Relaxed structures: Fm-3m Al(111) on F-43m GaP(111)B

7 cells of Al(111) on 4 of GaP(111)B, with [12-3] along [10-1]; the film is strained by +3.3% and +3.3% in the plane and −2.4% along its normal. The learned potential PET-MAD placed the film on the substrate, for up to three pairs of terminations. DFT then relaxed up to 6 Å on each side of the interface, with the rest of the substrate held and the rest of the film rigid, and the same atoms of each slab alone.

The interface (42 Al, 32 Ga and 32 P atoms), relaxed in r2SCAN+rVV10:
106
Lattice="7.6854 0 0 -3.8427 6.6558 0 0 0 50.4" pbc="T T F"
Ga 1.921 1.27 6.945
Ga 0.139 4.359 6.942
Ga 3.709 4.362 6.942
P -0.211 2.099 7.045
P 4.053 2.099 7.044
P 1.922 5.79 7.046
P -1.918 5.549 7.113
Ga -0.006 2.216 9.436
Ga 3.852 2.216 9.436
Ga 1.924 5.557 9.438
Ga -1.919 5.549 9.524
P 3.851 0.005 10.262
P 7.681 0.006 10.262
P 1.923 3.329 10.25
P 5.765 3.322 10.262
Ga 0 0 12.606
Ga 3.843 0 12.606
Ga -1.921 3.328 12.606
Ga 1.921 3.328 12.606
P 1.921 1.109 13.39
P 5.764 1.109 13.39
P 0 4.437 13.39
P 3.843 4.437 13.39
Ga 1.921 1.109 15.743
Ga 5.764 1.109 15.743
Ga 0 4.437 15.743
Ga 3.843 4.437 15.743
P 0 2.219 16.527
P 3.843 2.219 16.527
P -1.921 5.546 16.527
P 1.921 5.546 16.527
Ga 0 2.219 18.881
Ga 3.843 2.219 18.881
Ga -1.921 5.546 18.881
Ga 1.921 5.546 18.881
P 0 0 19.665
P 3.843 0 19.665
P -1.921 3.328 19.665
P 1.921 3.328 19.665
Ga 0 0 22.018
Ga 3.843 0 22.018
Ga -1.921 3.328 22.018
Ga 1.921 3.328 22.018
P 1.921 1.109 22.803
P 5.764 1.109 22.803
P 0 4.437 22.803
P 3.843 4.437 22.803
Ga 5.764 1.107 25.108
Ga 1.908 1.087 25.172
Ga 3.869 4.432 25.173
Ga -0.009 4.459 25.171
P -0.034 2.221 25.898
P 3.858 2.185 25.905
P 1.943 5.573 25.901
P -1.92 5.544 26.053
Ga 3.899 2.125 28.247
Ga -0.11 2.216 28.238
Ga 1.969 5.641 28.242
Ga -1.92 5.545 28.472
P 1.92 3.328 28.687
P 0 0.086 29.23
P 5.688 3.285 29.239
P 0.074 6.61 29.244
Ga 1.883 3.329 30.913
Al -0.236 0.752 31.612
Al 5.236 2.722 31.626
Al 0.793 6.492 31.635
Al -1.931 5.547 32.317
Al 2.609 1.484 32.385
Al -0.036 3.675 32.397
Al 3.179 4.828 32.386
Al 1.278 0.462 34.535
Al 4.158 1.438 34.535
Al -0.852 2.315 34.531
Al 1.902 3.315 34.491
Al 4.696 4.206 34.537
Al -0.268 5.298 34.545
Al 2.402 6.214 34.528
Al 2.995 0.152 36.801
Al 5.74 1.103 36.801
Al 0.799 2.053 36.801
Al 3.544 3.004 36.801
Al -1.396 3.955 36.801
Al 1.348 4.906 36.801
Al 4.093 5.857 36.801
Al -0.298 0.785 39.043
Al 2.446 1.736 39.043
Al 5.191 2.687 39.043
Al 0.25 3.638 39.043
Al 2.995 4.589 39.043
Al -1.945 5.54 39.043
Al 0.799 6.49 39.043
Al 1.352 0.465 41.279
Al 4.096 1.416 41.279
Al -0.844 2.367 41.279
Al 1.901 3.318 41.279
Al 4.645 4.269 41.279
Al -0.295 5.219 41.279
Al 2.45 6.17 41.279
Al 2.997 0.142 43.551
Al 5.742 1.093 43.551
Al 0.801 2.044 43.551
Al 3.546 2.995 43.551
Al -1.395 3.945 43.551
Al 1.35 4.896 43.551
Al 4.095 5.847 43.551

The strained slab of Fm-3m Al(111) alone (42 Al atoms), relaxed in r2SCAN+rVV10:
42
Lattice="7.6854 0 0 -3.8427 6.6558 0 0 0 25.6" pbc="T T F"
Al -0.246 0.77 7.095
Al 2.499 1.72 7.095
Al 5.244 2.671 7.095
Al 0.303 3.622 7.095
Al 3.048 4.573 7.095
Al -1.893 5.524 7.095
Al 0.852 6.474 7.095
Al 1.381 0.459 9.402
Al 4.126 1.409 9.402
Al -0.815 2.36 9.402
Al 1.93 3.311 9.402
Al 4.675 4.262 9.402
Al -0.266 5.213 9.402
Al 2.479 6.164 9.402
Al 3.013 0.152 11.679
Al 5.758 1.103 11.679
Al 0.817 2.054 11.679
Al 3.562 3.005 11.679
Al -1.379 3.956 11.679
Al 1.366 4.907 11.679
Al 4.111 5.857 11.679
Al -0.281 0.786 13.921
Al 2.464 1.737 13.921
Al 5.209 2.688 13.921
Al 0.268 3.639 13.921
Al 3.013 4.59 13.921
Al -1.927 5.54 13.921
Al 0.817 6.491 13.921
Al 1.369 0.466 16.157
Al 4.114 1.417 16.157
Al -0.826 2.368 16.157
Al 1.918 3.318 16.157
Al 4.663 4.269 16.157
Al -0.277 5.22 16.157
Al 2.467 6.171 16.157
Al 3.015 0.143 18.43
Al 5.759 1.094 18.43
Al 0.819 2.045 18.43
Al 3.563 2.995 18.43
Al -1.377 3.946 18.43
Al 1.368 4.897 18.43
Al 4.112 5.848 18.43

The interface (42 Al, 32 Ga and 32 P atoms), relaxed in r2SCAN+rVV10:
106
Lattice="7.6854 0 0 -3.8427 6.6558 0 0 0 51.2" pbc="T T F"
P 3.844 4.443 6.777
Ga 3.846 2.469 8.293
Ga -2.137 5.426 8.299
Ga 2.137 5.429 8.297
P 3.84 0.002 8.763
Ga 0.003 2.227 9.092
P 1.94 3.34 9.386
P 5.75 3.339 9.39
P 3.843 6.647 9.386
Ga 3.841 0.005 11.311
Ga -0.001 0.017 11.723
Ga -1.903 3.321 11.725
Ga 1.908 3.322 11.724
P 1.972 1.081 12.382
P 5.71 1.078 12.382
P 3.844 4.438 12.427
P 0.001 4.501 12.382
Ga 1.921 1.109 14.748
Ga 5.764 1.109 14.748
Ga 0 4.437 14.748
Ga 3.843 4.437 14.748
P 0 2.219 15.532
P 3.843 2.219 15.532
P -1.921 5.546 15.532
P 1.921 5.546 15.532
Ga 0 2.219 17.885
Ga 3.843 2.219 17.885
Ga -1.921 5.546 17.885
Ga 1.921 5.546 17.885
P 0 0 18.67
P 3.843 0 18.67
P -1.921 3.328 18.67
P 1.921 3.328 18.67
Ga 0 0 21.023
Ga 3.843 0 21.023
Ga -1.921 3.328 21.023
Ga 1.921 3.328 21.023
P 1.921 1.109 21.807
P 5.764 1.109 21.807
P 0 4.437 21.807
P 3.843 4.437 21.807
Ga 1.921 1.109 24.16
Ga 5.764 1.109 24.16
Ga 0 4.437 24.16
Ga 3.843 4.437 24.16
P 0 2.219 24.945
P 3.843 2.219 24.945
P -1.921 5.546 24.945
P 1.921 5.546 24.945
Ga 0.011 2.259 27.267
Ga -1.895 5.525 27.285
Ga 1.899 5.554 27.291
Ga 3.848 2.222 27.365
P 0.013 0.027 27.968
P -1.878 3.327 28.131
P 1.901 3.352 28.115
P -0.01 6.634 28.142
Ga -0.01 0.04 30.28
Ga 1.722 3.494 30.49
Ga -1.557 3.644 30.504
Ga -0.055 6.236 30.525
P 3.898 4.465 30.96
P 1.959 1.149 31.205
P 5.714 1.075 31.176
Al -1.362 2.695 33.143
Al -0.845 5.476 33.127
Al 3.458 1.787 33.243
Al 1.28 3.689 33.187
Al 1.836 6.477 33.236
Al 0.78 0.834 33.323
Al 4.065 4.609 33.282
Al 4.072 0.201 35.465
Al 6.797 1.137 35.474
Al 1.889 2.096 35.485
Al 4.688 3.03 35.471
Al -0.294 4.001 35.5
Al 2.456 4.937 35.495
Al -2.451 5.888 35.469
Al 2.458 0.495 37.742
Al 5.202 1.446 37.742
Al 0.262 2.397 37.742
Al 3.007 3.347 37.742
Al -1.934 4.298 37.742
Al 0.811 5.249 37.742
Al 3.555 6.2 37.742
Al 0.811 0.812 39.984
Al 3.555 1.763 39.984
Al -1.385 2.713 39.984
Al 1.36 3.664 39.984
Al 4.105 4.615 39.984
Al -0.836 5.566 39.984
Al 1.909 6.517 39.984
Al 4.109 0.179 42.22
Al 6.854 1.13 42.22
Al 1.913 2.081 42.22
Al 4.658 3.031 42.22
Al -0.283 3.982 42.22
Al 2.462 4.933 42.22
Al -2.478 5.884 42.22
Al 2.467 0.491 44.492
Al 5.211 1.442 44.492
Al 0.271 2.393 44.492
Al 3.016 3.344 44.492
Al -1.925 4.295 44.492
Al 0.82 5.246 44.492
Al 3.564 6.196 44.492

The slab of F-43m GaP(111)B alone (32 Ga and 32 P atoms), relaxed in r2SCAN+rVV10:
64
Lattice="7.6854 0 0 -3.8427 6.6558 0 0 0 38.4" pbc="T T F"
P 3.844 4.443 6.875
Ga 3.846 2.469 8.39
Ga -2.137 5.426 8.396
Ga 2.137 5.429 8.395
P 3.84 0.002 8.861
Ga 0.003 2.227 9.19
P 1.94 3.34 9.484
P 5.75 3.339 9.487
P 3.843 6.647 9.484
Ga 3.841 0.005 11.409
Ga -0.001 0.017 11.82
Ga -1.903 3.321 11.822
Ga 1.908 3.322 11.821
P 1.972 1.081 12.48
P 5.71 1.078 12.479
P 3.844 4.438 12.525
P 0.001 4.501 12.479
Ga 1.921 1.109 14.845
Ga 5.764 1.109 14.845
Ga 0 4.437 14.845
Ga 3.843 4.437 14.845
P 0 2.219 15.63
P 3.843 2.219 15.63
P -1.921 5.546 15.63
P 1.921 5.546 15.63
Ga 0 2.219 17.983
Ga 3.843 2.219 17.983
Ga -1.921 5.546 17.983
Ga 1.921 5.546 17.983
P 0 0 18.767
P 3.843 0 18.767
P -1.921 3.328 18.767
P 1.921 3.328 18.767
Ga 0 0 21.12
Ga 3.843 0 21.12
Ga -1.921 3.328 21.12
Ga 1.921 3.328 21.12
P 1.921 1.109 21.905
P 5.764 1.109 21.905
P 0 4.437 21.905
P 3.843 4.437 21.905
Ga 1.921 1.109 24.258
Ga 5.764 1.109 24.258
Ga 0 4.437 24.258
Ga 3.843 4.437 24.258
P 0 2.219 25.042
P 3.843 2.219 25.042
P -1.921 5.546 25.042
P 1.921 5.546 25.042
Ga -0.001 2.201 27.393
Ga 3.841 2.219 27.415
Ga -1.937 5.554 27.394
Ga 1.935 5.555 27.394
P 7.684 0 28.14
P -1.891 3.346 28.193
P 1.888 3.346 28.193
P -0.001 6.619 28.193
Ga 3.84 0.476 30.493
Ga 2.331 3.089 30.493
Ga 5.349 3.089 30.493
Ga 3.84 6.655 30.474
P 1.858 1.074 31.486
P 5.822 1.073 31.485
P 3.84 4.506 31.485
